Relaxed crystal structures

Sr2Mn2SbAs3 (Imm2), relaxed in r2SCAN+rVV10:
{"group": "Imm2", "cell": {"a": 22.235, "b": 4.178, "c": 4.149}, "sites": [["Sr", "4c", 0.1145, 0, 0], ["Mn", "4c", 0.2497, 0, 0.4996], ["As", "4c", 0.317, 0, 0.9996], ["As", "2a", 0, 0, 0.5002], ["Sb", "2b", 0, 0.5, 0.9218]]}
